Relaxed point defects in GaInAs2 (P-42c)

Each is one defect in a periodic cell, named by the atoms that it adds and removes. Nearby atoms may have rearranged, and its site needn't be the most stable one. Unless it was free, the lattice is the bulk crystal's, which may come from another functional.

One interstitial In atom (As32Ga16In17, charge +3), relaxed in r2SCAN+rVV10:
65
Lattice="-11.7505 0 0 0 -11.7505 0 -5.8752 -5.8752 11.673" pbc="T T T"
Ga -0.015 -11.76 0.029
Ga -11.752 -5.892 0.022
In -8.811 -2.951 0.001
In -2.943 -2.942 0.007
In -5.906 -8.824 0.152
As -4.327 -10.484 1.487
As -10.287 -10.442 1.486
As -1.481 -7.204 1.48
As -7.45 -7.14 1.489
As -10.268 -4.55 1.453
As -4.378 -4.531 1.476
As -7.381 -1.36 1.473
As -1.516 -1.327 1.465
Ga -8.82 -11.77 2.92
In -11.763 -8.824 2.919
Ga -2.941 -5.877 2.922
In -5.887 -2.953 2.911
In -11.765 -2.943 2.904
Ga -2.85 -11.831 3.076
Ga -8.953 -5.799 3.077
In -5.9 -8.801 3.162
As -10.279 -13.095 4.357
As -4.429 -13.103 4.398
As -7.403 -10.473 4.429
As -13.205 -10.4 4.434
As -10.324 -7.247 4.438
As -4.358 -7.171 4.431
As -13.233 -4.553 4.363
As -7.347 -4.551 4.396
Ga -11.729 -11.781 5.841
In -2.933 -2.961 5.801
In -8.827 -2.933 5.802
Ga -5.867 -11.759 5.873
In -14.685 -8.816 5.869
In -8.827 -8.826 5.863
Ga -11.793 -5.872 5.852
Ga -5.901 -5.889 5.871
As -7.214 -13.272 7.28
As -13.112 -13.239 7.257
As -10.443 -10.282 7.309
As -4.558 -10.252 7.301
As -13.092 -7.354 7.329
As -7.207 -7.394 7.302
As -10.4 -4.41 7.254
As -4.564 -4.36 7.269
Ga -11.758 -14.707 8.629
In -14.698 -11.752 8.704
In -8.69 -11.649 8.66
In -14.862 -5.992 8.666
In -8.816 -5.896 8.707
Ga -5.886 -14.699 8.752
Ga -11.761 -8.823 8.762
Ga -5.888 -8.831 8.781
As -13.114 -16.219 10.15
As -7.177 -16.209 10.164
As -16.339 -13.189 10.159
As -10.407 -13.201 10.158
As -13.13 -10.254 10.175
As -10.38 -7.4 10.175
As -7.196 -10.266 10.266
As -16.336 -7.395 10.269
In -14.878 -14.691 11.632
In -8.646 -14.713 11.635
Ga -11.775 -11.605 11.67
Ga -11.723 -6.041 11.669

One interstitial In atom (As32Ga16In17, charge +2, atomic moments summing to 0.6 μB), relaxed in r2SCAN+rVV10:
65
Lattice="-11.7505 0 0 0 -11.7505 0 -5.8752 -5.8752 11.673" pbc="T T T"
Ga -0.007 -5.873 0.015
Ga -5.896 -5.769 0.008
Ga -5.87 -0.128 0.009
Ga -0.008 -0.021 0.015
In -5.9 -8.811 0.117
As -1.496 -1.357 1.441
As -4.322 -10.483 1.533
As -10.295 -10.446 1.487
As -7.463 -7.15 1.541
As -1.476 -7.195 1.484
As -10.277 -4.538 1.452
As -4.385 -4.533 1.481
As -7.387 -1.362 1.478
Ga -8.822 -11.768 2.928
In -11.766 -8.824 2.927
Ga -2.942 -5.877 2.93
In -11.763 -2.948 2.908
In -5.889 -2.95 2.925
Ga -2.841 -11.849 3.026
In -5.889 -8.821 3.141
Ga -8.935 -5.797 3.052
As -10.286 -13.092 4.367
As -4.404 -13.106 4.39
As -7.401 -10.471 4.437
As -13.213 -10.425 4.416
As -10.321 -7.229 4.422
As -4.37 -7.174 4.433
As -13.237 -4.549 4.375
As -7.362 -4.535 4.405
In -14.689 -8.837 5.844
In -8.831 -8.809 5.849
In -2.94 -2.961 5.824
In -8.834 -2.928 5.819
Ga -11.73 -11.768 5.851
Ga -5.854 -11.773 5.858
Ga -11.79 -5.882 5.852
Ga -5.903 -5.875 5.867
As -7.197 -13.271 7.267
As -13.106 -13.236 7.272
As -10.43 -10.262 7.3
As -4.557 -10.26 7.298
As -13.089 -7.385 7.295
As -7.212 -7.384 7.3
As -10.412 -4.411 7.269
As -4.567 -4.375 7.281
In -8.691 -11.661 8.647
Ga -11.76 -14.704 8.664
In -14.697 -11.751 8.721
In -14.821 -5.998 8.653
In -8.818 -5.891 8.723
Ga -5.886 -14.699 8.754
Ga -11.759 -8.826 8.76
Ga -5.888 -8.826 8.771
As -13.171 -16.234 10.137
As -10.348 -13.17 10.134
As -7.184 -16.196 10.182
As -16.339 -13.194 10.174
As -13.119 -10.259 10.193
As -7.202 -10.258 10.241
As -16.327 -7.388 10.241
As -10.403 -7.384 10.189
In -14.861 -14.691 11.65
In -8.668 -14.705 11.658
In -14.697 -8.821 11.67
In -8.83 -8.825 11.666

As in place of one In atom (As33Ga16In15, charge +1, atomic moments summing to 0.6 μB), relaxed in r2SCAN+rVV10:
64
Lattice="-11.7505 0 0 0 -11.7505 0 -5.8752 -5.8752 11.673" pbc="T T T"
Ga -5.882 -11.744 0.031
As -8.797 -8.833 0.023
Ga -11.733 -5.891 0.048
In -2.927 -2.947 0.001
As -10.278 -10.395 1.422
As -7.38 -7.201 1.414
As -4.381 -10.409 1.453
As -1.509 -7.209 1.454
As -10.26 -4.525 1.462
As -4.399 -4.537 1.462
As -7.372 -1.334 1.457
As -1.483 -1.327 1.458
Ga -8.787 -11.733 2.918
Ga -2.932 -11.747 2.92
In -11.762 -8.778 2.914
In -5.883 -8.827 2.901
Ga -8.845 -5.875 2.922
Ga -2.948 -5.871 2.924
In -11.752 -2.928 2.919
In -5.884 -2.937 2.915
As -10.258 -13.067 4.371
As -4.395 -13.079 4.366
As -13.219 -10.41 4.367
As -7.35 -10.412 4.391
As -10.275 -7.203 4.391
As -4.405 -7.219 4.369
As -7.364 -4.56 4.367
As -13.234 -4.541 4.373
In -8.803 -14.687 5.839
Ga -5.86 -11.759 5.843
Ga -11.734 -11.733 5.832
In -14.686 -8.82 5.835
In -8.813 -8.81 5.832
Ga -11.761 -5.864 5.846
Ga -5.887 -5.896 5.832
In -2.939 -2.933 5.808
As -13.084 -13.232 7.262
As -7.173 -13.246 7.314
As -10.412 -10.253 7.298
As -4.533 -10.283 7.312
As -7.213 -7.372 7.301
As -13.091 -7.349 7.303
As -10.437 -4.372 7.307
As -4.543 -4.391 7.26
In -8.8 -11.75 8.732
In -14.732 -5.88 8.731
In -8.821 -5.875 8.734
Ga -5.852 -14.741 8.766
Ga -11.761 -14.641 8.751
In -14.643 -11.757 8.751
Ga -11.745 -8.801 8.756
Ga -5.878 -8.83 8.758
As -7.22 -16.152 10.209
As -13.139 -16.102 10.219
As -10.408 -13.223 10.205
As -13.077 -10.253 10.213
As -7.187 -10.301 10.219
As -16.297 -7.369 10.21
As -10.425 -7.339 10.218
As -16.214 -13.299 10.264
Ga -11.729 -11.733 11.642
Ga -5.891 -5.893 11.641
In -8.816 -14.689 11.655
In -14.686 -8.81 11.662

In in place of one As atom (As31Ga16In17, charge -2), loosely relaxed in r2SCAN+rVV10:
64
Lattice="-11.7505 0 0 0 -11.7505 0 -5.8752 -5.8752 11.673" pbc="T T T"
Ga -5.886 -11.749 -0.001
Ga -5.859 -5.859 0.009
Ga -0.002 -5.888 0.005
In -10.242 -10.468 1.419
As -7.35 -7.157 1.442
As -1.56 -1.371 1.446
As -4.387 -10.408 1.457
As -1.502 -7.186 1.484
As -4.378 -4.557 1.459
As -10.265 -4.522 1.454
As -7.347 -1.338 1.482
Ga -2.942 -11.751 2.935
In -11.734 -8.817 2.899
In -5.902 -8.806 2.9
Ga -8.817 -5.864 2.928
Ga -2.942 -5.866 2.917
In -5.861 -2.953 2.871
In -11.759 -2.909 2.911
Ga -8.78 -11.743 2.986
As -10.253 -13.115 4.423
As -4.402 -13.103 4.372
As -13.262 -10.407 4.409
As -7.304 -10.438 4.43
As -10.295 -7.167 4.396
As -4.398 -7.206 4.374
As -13.234 -4.539 4.38
As -7.336 -4.539 4.372
In -14.683 -14.684 5.835
Ga -11.763 -11.763 5.831
In -8.818 -8.805 5.792
In -2.953 -8.809 5.835
Ga -5.875 -5.882 5.847
In -8.797 -2.96 5.838
Ga -5.843 -11.768 5.863
Ga -11.754 -5.859 5.853
As -13.08 -13.239 7.312
As -7.206 -13.248 7.303
As -10.419 -10.259 7.279
As -4.53 -10.279 7.284
As -13.101 -7.352 7.297
As -7.22 -7.378 7.292
As -10.408 -4.386 7.279
As -4.542 -4.382 7.302
Ga -11.705 -14.691 8.738
In -8.815 -11.749 8.741
Ga -5.875 -8.862 8.72
Ga -11.756 -8.812 8.747
In -8.838 -5.878 8.727
Ga -5.88 -14.688 8.783
In -14.677 -11.726 8.75
In -14.692 -5.864 8.783
As -7.245 -16.174 10.181
As -13.037 -16.114 10.178
As -16.273 -13.197 10.19
As -10.407 -13.228 10.221
As -13.076 -10.253 10.227
As -7.214 -10.274 10.214
As -16.333 -7.403 10.155
As -10.427 -7.363 10.208
Ga -5.911 -5.93 11.648
In -14.653 -14.665 11.651
In -8.781 -14.686 11.671
In -14.696 -8.772 11.662
In -8.845 -8.84 11.659

In in place of one As atom (As31Ga16In17, charge -1, atomic moments summing to 0.6 μB), relaxed in r2SCAN+rVV10:
64
Lattice="-11.7505 0 0 0 -11.7505 0 -5.8752 -5.8752 11.673" pbc="T T T"
Ga -5.863 -5.869 0.006
Ga -0.024 -5.86 0.002
Ga -5.886 -0.013 0.019
As -1.523 -1.352 1.422
In -10.27 -10.529 1.45
As -4.385 -10.413 1.456
As -7.344 -7.167 1.495
As -1.522 -7.166 1.461
As -4.381 -4.559 1.458
As -10.267 -4.529 1.455
As -7.328 -1.371 1.487
Ga -2.911 -11.739 2.914
In -5.878 -8.825 2.926
In -11.681 -8.696 2.867
Ga -2.95 -5.863 2.929
In -5.838 -2.956 2.899
In -11.754 -2.908 2.905
Ga -8.724 -11.764 2.989
Ga -8.812 -5.834 2.951
As -13.188 -10.386 4.343
As -10.245 -13.108 4.41
As -4.368 -13.088 4.364
As -7.292 -10.442 4.444
As -4.392 -7.208 4.384
As -10.268 -7.138 4.429
As -13.232 -4.532 4.375
As -7.336 -4.519 4.398
Ga -11.75 -11.757 5.825
In -14.666 -8.821 5.808
In -8.813 -8.816 5.804
In -14.682 -2.935 5.833
Ga -5.828 -11.782 5.86
Ga -5.878 -5.885 5.85
Ga -11.773 -5.847 5.864
In -8.825 -2.959 5.862
As -13.084 -13.238 7.305
As -7.211 -13.244 7.296
As -10.422 -10.26 7.284
As -4.509 -10.288 7.267
As -13.096 -7.361 7.298
As -7.221 -7.379 7.29
As -10.453 -4.382 7.315
As -4.542 -4.383 7.295
In -8.832 -11.764 8.739
Ga -5.879 -8.879 8.696
In -8.854 -5.892 8.718
Ga -11.768 -14.69 8.786
Ga -5.9 -14.703 8.758
In -14.672 -11.734 8.752
Ga -11.758 -8.82 8.755
In -14.711 -5.887 8.759
As -16.321 -7.439 10.132
As -7.261 -16.174 10.159
As -13.119 -16.144 10.243
As -16.323 -13.193 10.181
As -10.421 -13.243 10.23
As -13.08 -10.266 10.233
As -7.231 -10.274 10.194
As -10.435 -7.362 10.212
Ga -5.894 -5.937 11.557
In -8.787 -14.697 11.67
In -14.685 -14.563 11.657
In -14.694 -8.786 11.669
In -8.838 -8.83 11.658

As in place of one In atom (As65Ga32In31, charge +2), relaxed in r2SCAN+rVV10:
128
Lattice="0 11.7505 -11.673 11.7505 0 -11.673 -11.7505 0 -11.673" pbc="T T T"
As 1.471 10.454 -30.675
As 1.333 7.367 -27.72
As -1.333 10.253 -27.73
As 4.54 10.258 -27.718
Ga -5.88 8.811 -26.251
Ga 0.003 8.816 -26.252
As 1.411 4.343 -24.755
As -1.315 7.327 -24.81
As 4.538 7.373 -24.802
As -4.562 10.301 -24.81
As 1.328 10.277 -24.806
As 7.21 10.274 -24.797
In 2.935 8.836 -23.355
Ga -5.878 5.873 -23.334
Ga -0.003 5.878 -23.273
In -2.939 8.814 -23.35
Ga -5.872 11.747 -23.271
As 1.554 1.413 -21.93
As -1.52 4.543 -21.887
As 4.326 4.457 -21.931
As -4.382 7.208 -21.892
As 1.492 7.231 -21.885
As 7.342 7.184 -21.89
As -7.365 10.392 -21.884
As -1.491 10.415 -21.892
As 4.384 10.42 -21.886
As 10.285 10.44 -21.891
Ga -2.937 0.003 -20.425
In -0.02 2.994 -20.417
Ga -8.81 5.874 -20.424
Ga -2.949 5.888 -20.405
Ga 2.866 5.86 -20.413
In -5.859 8.801 -20.42
In -0.015 8.821 -20.421
In 5.872 8.816 -20.443
Ga -2.922 11.736 -20.404
As -1.469 1.333 -18.976
As -4.405 4.539 -18.971
As 7.345 4.541 -18.976
As -7.36 7.213 -18.971
As -1.478 7.207 -18.96
As 4.405 7.169 -19.002
As 10.271 7.21 -18.968
As -4.393 10.414 -18.961
As 1.485 10.412 -18.972
As 7.353 10.417 -18.969
As 4.413 1.334 -18.924
As 1.465 4.537 -18.928
Ga 0.004 0.008 -17.495
In -2.953 2.942 -17.511
In 2.938 2.937 -17.489
Ga -11.745 5.874 -17.504
Ga -5.866 5.893 -17.517
Ga -0.018 5.884 -17.477
Ga 5.872 5.866 -17.494
In -8.81 8.83 -17.531
In -2.935 8.812 -17.514
In 2.936 8.796 -17.532
In 8.811 8.814 -17.523
Ga -5.852 11.736 -17.476
Ga -0.008 11.731 -17.516
As -7.213 4.387 -16.089
As -4.542 7.37 -16.053
As 7.206 7.373 -16.057
As -1.33 10.254 -16.051
As -4.573 1.488 -16.022
As 1.331 1.491 -16.042
As 7.215 1.502 -16.044
As -1.338 4.371 -16.045
As 4.546 4.382 -16.042
As 10.447 4.387 -16.022
As 1.339 7.365 -16.047
As 4.541 10.26 -16.046
In -2.929 0.006 -14.602
In 2.941 0.003 -14.594
Ga 0.003 2.938 -14.574
Ga 5.873 2.934 -14.574
Ga -5.888 3.005 -14.587
In -8.758 5.893 -14.622
In -2.926 5.89 -14.614
In 2.937 5.871 -14.594
In 8.803 5.872 -14.602
Ga -5.863 8.82 -14.587
Ga -0.009 8.801 -14.588
In -2.946 11.735 -14.613
In 2.882 11.736 -14.622
As -7.285 1.532 -13.08
As -1.327 1.47 -13.132
As 4.542 1.476 -13.127
As 10.395 1.479 -13.135
As -4.518 4.396 -13.136
As 1.334 4.398 -13.128
As 7.203 4.404 -13.134
As 4.547 7.349 -13.132
As -1.333 7.35 -13.123
As 1.338 10.252 -13.131
Ga 0.004 0.001 -11.66
Ga 5.873 0.001 -11.665
As -8.812 2.937 -11.681
In -2.914 2.937 -11.685
In 2.937 2.938 -11.683
In 8.789 2.939 -11.686
Ga -5.874 5.868 -11.728
Ga 0.003 5.872 -11.665
In -2.937 8.812 -11.68
In 2.94 8.791 -11.681
As -4.352 1.33 -10.213
As 1.495 1.333 -10.218
As 7.368 1.33 -10.216
As -1.492 4.544 -10.216
As 4.381 4.541 -10.218
As 1.492 7.205 -10.213
Ga 2.936 0.002 -8.75
In 0.002 2.935 -8.773
In 5.873 2.938 -8.773
Ga -2.937 5.872 -8.751
In 0.003 8.808 -8.77
Ga -8.736 0.012 -8.737
In -5.853 2.876 -8.741
As -1.469 1.336 -7.296
As 4.402 1.329 -7.303
As 1.471 4.548 -7.305
In 2.937 2.939 -5.883
Ga 5.869 0.002 -5.831
In -2.923 2.932 -5.837
As 1.337 1.489 -4.416
Ga 0.013 2.87 -2.913
Ga 0.002 0.005 -0.054

As in place of one Ga atom (As65Ga31In32, charge +2), relaxed in r2SCAN+rVV10:
128
Lattice="0 11.7505 -11.673 11.7505 0 -11.673 -11.7505 0 -11.673" pbc="T T T"
As 1.48 10.398 -30.622
As 1.327 7.381 -27.738
As 4.545 10.247 -27.692
As -1.317 10.255 -27.741
Ga -5.879 8.821 -26.257
Ga 0.007 8.821 -26.252
As 1.325 4.399 -24.801
As -1.333 7.356 -24.815
As 4.538 7.352 -24.8
As -4.549 10.274 -24.793
As 1.332 10.275 -24.799
As 7.211 10.279 -24.8
In -2.928 8.82 -23.359
In 2.942 8.819 -23.354
Ga 0.001 5.889 -23.34
Ga 5.875 11.747 -23.331
As 1.483 1.363 -21.909
As -1.498 4.545 -21.906
As 4.384 4.574 -21.886
As -4.377 7.208 -21.904
As 1.49 7.218 -21.894
As 7.371 7.211 -21.881
As -7.356 10.392 -21.906
As -1.49 10.415 -21.892
As 4.381 10.42 -21.888
As 10.239 10.411 -21.882
In -0.03 2.979 -20.388
Ga -2.936 5.877 -20.41
Ga 2.937 5.907 -20.42
Ga 8.815 5.876 -20.416
In -5.843 8.775 -20.386
In 0.003 8.819 -20.435
In 5.874 8.818 -20.442
As -1.493 1.344 -18.971
As -4.398 4.537 -18.973
As 7.352 4.539 -18.957
As 1.471 4.577 -18.971
As -7.341 7.173 -18.97
As -1.473 7.213 -18.971
As 4.402 7.216 -18.965
As 10.276 7.214 -18.956
As -4.376 10.408 -18.971
As 1.479 10.42 -18.968
As 7.35 10.419 -18.967
As 4.402 1.35 -18.948
Ga -5.876 0.004 -17.505
Ga -0.021 0.072 -17.475
In -2.946 2.953 -17.505
In 2.875 2.975 -17.497
Ga -5.857 5.859 -17.487
Ga -0.013 5.89 -17.487
Ga 5.874 5.884 -17.502
In -8.746 8.775 -17.495
In -2.924 8.8 -17.503
In 2.936 8.819 -17.523
In 8.805 8.82 -17.521
Ga -5.848 11.676 -17.473
Ga 0.004 11.748 -17.504
As -4.542 1.492 -16.055
As 7.195 1.497 -16.069
As -7.211 4.379 -16.053
As 4.549 4.37 -16.065
As 1.339 7.372 -16.054
As -1.329 10.26 -16.052
As 4.547 10.257 -16.058
As 1.336 1.501 -16.02
As -1.332 4.384 -16.047
As 10.417 4.38 -16.048
As -4.538 7.366 -16.049
As 7.209 7.374 -16.048
In -2.936 0.011 -14.605
In 2.94 0 -14.576
Ga -11.746 2.933 -14.585
Ga 5.869 2.929 -14.579
Ga -5.861 2.951 -14.593
Ga -0.013 2.951 -14.562
In -8.806 5.879 -14.606
In -2.934 5.877 -14.599
In 2.936 5.875 -14.606
In 8.813 5.877 -14.607
Ga -5.857 8.796 -14.562
Ga -0.01 8.8 -14.592
In -2.937 11.741 -14.604
As -7.209 1.48 -13.157
As 1.337 10.274 -13.158
As -1.333 1.471 -13.126
As 4.546 1.475 -13.124
As 10.426 1.481 -13.121
As -4.539 4.402 -13.131
As 1.341 4.399 -13.128
As 7.209 4.397 -13.143
As -1.331 7.35 -13.129
As 4.552 7.356 -13.125
Ga 0.005 0.003 -11.658
Ga -5.845 0.071 -11.687
In 2.936 2.932 -11.681
In 8.803 2.934 -11.687
In -8.753 2.98 -11.713
In -2.926 2.952 -11.692
Ga -5.859 5.889 -11.672
Ga -0.008 5.862 -11.671
Ga 5.875 5.863 -11.666
In -2.946 8.8 -11.692
In 2.88 8.777 -11.711
Ga -0.027 11.685 -11.688
As -4.361 1.342 -10.207
As 1.497 1.332 -10.214
As 7.369 1.336 -10.218
As -1.492 4.541 -10.209
As 4.387 4.533 -10.22
As 1.496 7.18 -10.212
As -8.812 0.002 -8.756
In 0.003 2.934 -8.768
In 5.873 2.932 -8.763
In -5.85 2.974 -8.813
In -0.023 8.778 -8.814
Ga -2.915 -0.001 -8.745
Ga 2.94 0.001 -8.744
Ga 8.796 0.003 -8.744
Ga 2.942 5.845 -8.746
As -1.472 1.334 -7.292
As 4.399 1.333 -7.294
As 1.475 4.536 -7.293
In 2.941 2.936 -5.85
In -2.929 2.933 -5.849
Ga 0.002 5.867 -5.829
As 1.331 1.497 -4.385
In 2.939 0.003 -2.957

Ga in place of one As atom (As63Ga33In32, charge -2), relaxed in r2SCAN+rVV10:
128
Lattice="0 11.7505 -11.673 11.7505 0 -11.673 -11.7505 0 -11.673" pbc="T T T"
In -0.008 8.855 -32.106
Ga -2.927 11.745 -32.078
As 1.492 10.414 -30.62
Ga -0.009 5.88 -29.166
In 2.92 8.811 -29.188
Ga -5.881 11.749 -29.164
Ga -0.014 11.745 -29.191
As 1.33 7.365 -27.719
As -1.339 10.259 -27.716
As 4.542 10.258 -27.73
In 2.926 5.872 -26.269
Ga -0.008 8.809 -26.253
Ga 5.87 8.82 -26.255
Ga 0 2.943 -26.225
Ga -5.881 8.819 -26.248
As 1.359 4.403 -24.802
As -1.332 7.353 -24.792
As 4.543 7.355 -24.807
As -4.55 10.286 -24.798
As 1.334 10.28 -24.808
As 7.21 10.277 -24.809
In -2.948 8.814 -23.36
In 2.933 8.811 -23.356
In -8.823 8.865 -23.355
Ga 0.045 0.033 -23.283
In -2.897 2.945 -23.349
In 2.882 2.878 -23.28
Ga -0.003 5.849 -23.337
Ga -5.875 5.884 -23.343
Ga 5.875 5.883 -23.328
In 8.801 8.809 -23.346
Ga 1.516 1.281 -21.919
As -1.483 4.543 -21.854
As 4.376 4.564 -21.919
As -4.385 7.211 -21.888
As 1.493 7.207 -21.889
As 7.369 7.206 -21.883
As -7.379 10.44 -21.862
As -1.502 10.423 -21.888
As 4.381 10.418 -21.889
As 10.224 10.408 -21.904
In 0.096 2.859 -20.538
In -5.886 8.825 -20.474
Ga 2.886 0.078 -20.432
In 5.832 2.948 -20.444
Ga -8.819 5.894 -20.42
Ga -2.936 5.878 -20.437
Ga 2.939 5.864 -20.413
Ga 8.81 5.88 -20.406
In -0.004 8.809 -20.442
In 5.876 8.81 -20.432
As -1.47 1.348 -18.979
As 4.411 1.318 -18.95
As -4.393 4.548 -18.97
As 1.447 4.547 -18.984
As 7.341 4.539 -18.971
As -7.349 7.222 -18.97
As -1.48 7.207 -18.968
As 4.395 7.215 -18.962
As 10.277 7.217 -18.967
As -4.411 10.419 -18.97
As 1.472 10.419 -18.966
As 7.341 10.419 -18.961
In 2.932 2.951 -17.555
Ga 5.88 0.02 -17.493
In -2.925 2.923 -17.541
In 8.807 2.948 -17.513
Ga -5.879 5.878 -17.51
Ga 0.015 5.872 -17.511
Ga 5.873 5.878 -17.495
In -2.939 8.822 -17.532
In 2.94 8.821 -17.51
In 8.809 8.816 -17.515
As -4.537 1.502 -16.069
As 1.329 1.501 -16.068
As -7.204 4.389 -16.052
As -1.336 4.384 -16.063
As 4.533 4.382 -16.051
As -4.545 7.377 -16.059
As 1.331 7.365 -16.064
As -1.34 10.254 -16.051
As 7.211 1.5 -16.045
As 10.419 4.38 -16.044
As 7.206 7.371 -16.043
As 4.527 10.273 -16.033
In -2.95 0.002 -14.606
In 2.933 0.01 -14.617
In 8.817 0.022 -14.599
Ga -5.865 2.93 -14.593
Ga 0 2.941 -14.59
Ga 5.878 2.948 -14.58
In -2.937 5.877 -14.609
In 2.94 5.889 -14.603
In 8.814 5.877 -14.593
Ga 0.014 8.803 -14.596
In -8.818 0.015 -14.55
As 1.293 10.267 -13.15
As -7.201 1.525 -13.136
As -1.341 1.484 -13.133
As 4.539 1.48 -13.132
As 10.417 1.457 -13.134
As -4.545 4.411 -13.139
As 1.33 4.408 -13.132
As 7.214 4.395 -13.118
As -1.341 7.357 -13.139
As 4.529 7.367 -13.118
Ga -5.911 0.011 -11.668
Ga -0.006 0.003 -11.667
Ga 5.882 0.006 -11.663
In -2.952 2.944 -11.682
In 2.936 2.946 -11.686
Ga -0.001 5.893 -11.663
As -4.397 1.344 -10.216
As 1.491 1.339 -10.215
As 7.38 1.337 -10.215
As -1.498 4.549 -10.217
As 4.377 4.549 -10.215
As 1.489 7.233 -10.214
In -0.005 2.945 -8.763
In 5.883 2.942 -8.771
Ga -2.953 0.011 -8.745
Ga 2.938 0.004 -8.742
As -1.48 1.339 -7.29
As 4.398 1.342 -7.292
As 1.474 4.549 -7.293
Ga -0.001 0.005 -5.815
In 2.933 2.942 -5.837
As 1.333 1.498 -4.367
